Relaxed surfaces of GaAl2N3 (Cmc21)

Miller indices refer to the conventional cell with roughly a = 9.4 Å, b = 5.4 Å, c = 5.1 Å. A slab's termination, or an adsorbate's site, needn't be the most stable one. Unless it was free, the lattice is the bulk crystal's, which may come from another functional.

A (100) slab (24 Al, 12 Ga and 36 N atoms), relaxed in r2SCAN:
72
Lattice="5.0559 0 0 0 10.8406 0 0 0 28.0269" pbc="T T F"
N 0.605 7.186 6.954
N 3.134 9.079 6.961
Ga 2.409 7.395 7.144
Ga 4.938 8.869 7.149
Al 0.029 6.233 8.448
N 3.184 6.276 8.523
N 0.656 9.986 8.531
Al 2.557 10.028 8.456
N 3.191 0.892 8.619
N 0.663 4.527 8.609
Al 4.949 0.797 8.784
Al 2.421 4.622 8.775
N 0.633 7.242 10.023
N 3.161 9.02 10.033
N 0.653 1.833 10.088
Al 2.546 1.804 10.062
Al 0.018 3.615 10.052
N 3.181 3.587 10.078
Al 2.532 7.254 10.082
Al 0.005 9.008 10.091
Ga 0.012 6.326 11.632
N 3.101 6.363 11.641
Ga 2.541 9.936 11.644
Ga 5.053 0.921 11.708
N 3.098 0.96 11.686
N 0.571 4.46 11.673
Ga 2.524 4.498 11.696
N 0.573 9.898 11.653
Al 0.004 3.607 13.241
N 0.637 7.25 13.246
Al 2.533 7.238 13.217
Al 0.007 9.029 13.237
N 0.637 1.83 13.297
Al 2.534 1.808 13.261
N 3.166 3.586 13.279
N 3.164 9.016 13.265
N 0.638 4.544 14.747
N 3.165 6.301 14.729
Al 0.005 0.892 14.81
N 3.164 0.881 14.78
Al 2.531 4.524 14.786
Al 0.006 6.322 14.765
Al 2.535 9.943 14.79
N 0.636 9.955 14.762
Ga 5.052 3.632 16.331
N 0.57 7.17 16.341
Ga 2.525 7.21 16.319
N 0.573 1.767 16.386
Ga 2.54 1.804 16.395
N 3.099 3.67 16.354
Ga 0.013 9.035 16.383
N 3.101 9.073 16.374
Al 0.004 0.877 17.945
N 0.653 4.544 17.948
N 3.181 6.297 17.939
Al 2.533 9.963 17.936
N 3.161 0.888 18.003
Al 2.546 4.515 17.975
Al 0.018 6.326 17.965
N 0.633 9.951 17.994
Al 2.421 7.333 19.243
Al 4.949 3.509 19.252
N 3.191 3.603 19.418
N 0.663 7.238 19.408
N 0.656 1.855 19.504
N 3.184 8.985 19.495
Al 2.557 1.897 19.579
Al 0.029 8.943 19.571
Ga 4.937 0.735 20.883
Ga 2.41 10.102 20.877
N 3.133 0.945 21.073
N 0.606 9.892 21.066
